Relaxed structures: Fm-3m PbS(100) on Pm-3m CsPbBr3(100)

2 cells of PbS(100) on 1 of CsPbBr3(100), with [010] along [010]; the film is strained by −1.1% and −1.1% in the plane and +0.5% along its normal. The learned potential PET-MAD placed the film on the substrate, for up to three pairs of terminations. DFT then relaxed up to 6 Å on each side of the interface, with the rest of the substrate held and the rest of the film rigid, and the same atoms of each slab alone.

The interface (12 Br, 4 Cs, 20 Pb and 16 S atoms), relaxed in r2SCAN+rVV10:
52
Lattice="5.8804 0 0 0 5.8804 0 0 0 57.6" pbc="T T F"
Br 2.912 2.928 6.517
Cs 5.874 5.877 7.168
Pb 2.93 2.939 9.413
Br 5.871 2.929 9.611
Br 2.921 5.877 9.607
Cs 0 0 12.486
Br 2.94 2.94 12.486
Br 2.94 0 15.426
Br 0 2.94 15.426
Pb 2.94 2.94 15.426
Cs 0 0 18.367
Br 2.94 2.94 18.367
Br 2.94 0 21.307
Br 0 2.94 21.307
Pb 2.94 2.94 21.307
Cs 0.033 0.005 24.184
Br 2.966 2.952 24.257
Br 2.972 0.011 26.941
Br 0.035 2.948 26.94
Pb 2.977 2.951 27.222
Pb 2.985 0.01 30.22
Pb 0.045 2.952 30.22
S 2.991 2.954 30.17
S 0.049 0.011 30.256
Pb 0.045 0.012 33.07
S 2.988 0.011 33.111
S 0.048 2.954 33.111
Pb 2.989 2.953 33.176
S 0.05 0.013 36.146
Pb 2.99 0.013 36.146
Pb 0.05 2.954 36.146
S 2.99 2.954 36.146
Pb 0.05 0.013 39.134
S 2.99 0.013 39.134
S 0.05 2.954 39.134
Pb 2.99 2.954 39.134
S 0.05 0.013 42.122
Pb 2.99 0.013 42.122
Pb 0.05 2.954 42.122
S 2.99 2.954 42.122
Pb 0.05 0.013 45.11
S 2.99 0.013 45.11
S 0.05 2.954 45.11
Pb 2.99 2.954 45.11
Pb 2.994 0.012 48.218
Pb 0.054 2.952 48.218
S 0.057 0.009 48.269
S 2.997 2.949 48.269
S 2.993 0.006 51.001
S 0.052 2.946 51.001
Pb 0.047 0.006 51.061
Pb 2.987 2.946 51.061

The strained slab of Fm-3m PbS(100) alone (16 Pb and 16 S atoms), relaxed in r2SCAN+rVV10:
32
Lattice="5.8804 0 0 0 5.8804 0 0 0 34.56" pbc="T T F"
Pb 2.993 0.008 6.847
Pb 0.053 2.949 6.847
S 0.059 0.011 6.908
S 2.998 2.951 6.907
S 2.999 0.012 9.637
S 0.058 2.952 9.637
Pb 0.056 0.015 9.689
Pb 2.997 2.956 9.688
S 0.053 0.017 12.798
Pb 2.993 0.017 12.798
Pb 0.053 2.957 12.798
S 2.993 2.957 12.798
Pb 0.053 0.017 15.786
S 2.993 0.017 15.786
S 0.053 2.957 15.786
Pb 2.993 2.957 15.786
S 0.053 0.017 18.774
Pb 2.993 0.017 18.774
Pb 0.053 2.957 18.774
S 2.993 2.957 18.774
Pb 0.053 0.017 21.762
S 2.993 0.017 21.762
S 0.053 2.957 21.762
Pb 2.993 2.957 21.762
S 0.06 0.012 24.921
Pb 2.998 0.016 24.87
Pb 0.058 2.956 24.87
S 3 2.952 24.921
Pb 0.05 0.01 27.713
S 2.996 0.009 27.653
S 0.056 2.949 27.653
Pb 2.99 2.95 27.713

The interface (12 Br, 4 Cs, 20 Pb and 16 S atoms), relaxed in r2SCAN+rVV10:
52
Lattice="5.8804 0 0 0 5.8804 0 0 0 57.6" pbc="T T F"
Pb 2.93 2.936 6.558
Br 5.873 2.933 6.924
Br 2.932 5.874 6.925
Br 2.932 2.935 9.387
Cs 5.879 5.877 9.406
Br 2.94 0 12.384
Br 0 2.94 12.384
Pb 2.94 2.94 12.384
Cs 0 0 15.324
Br 2.94 2.94 15.324
Br 2.94 0 18.264
Br 0 2.94 18.264
Pb 2.94 2.94 18.264
Cs 0 0 21.204
Br 2.94 2.94 21.204
Br -0.001 2.915 24.124
Br 2.984 5.86 24.134
Pb 2.936 2.92 24.218
Cs 0.104 5.857 26.624
Br 2.81 2.898 27.127
S 1.443 1.198 30.209
Pb 4.311 1.31 30.166
Pb 1.545 4.081 30.161
S 4.433 4.189 30.225
Pb 1.44 1.2 33.021
S 4.377 1.253 32.959
S 1.498 4.135 32.985
Pb 4.43 4.188 33.021
S 1.465 1.22 36.091
Pb 4.405 1.22 36.091
Pb 1.465 4.161 36.091
S 4.405 4.161 36.091
Pb 1.465 1.22 39.079
S 4.405 1.22 39.079
S 1.465 4.161 39.079
Pb 4.405 4.161 39.079
S 1.465 1.22 42.066
Pb 4.405 1.22 42.066
Pb 1.465 4.161 42.066
S 4.405 4.161 42.066
Pb 1.465 1.22 45.054
S 4.405 1.22 45.054
S 1.465 4.161 45.054
Pb 4.405 4.161 45.054
S 1.472 1.216 48.214
Pb 4.41 1.219 48.162
Pb 1.47 4.159 48.162
S 4.412 4.156 48.214
S 4.408 1.213 50.946
S 1.468 4.153 50.946
Pb 1.462 1.213 51.005
Pb 4.402 4.153 51.005
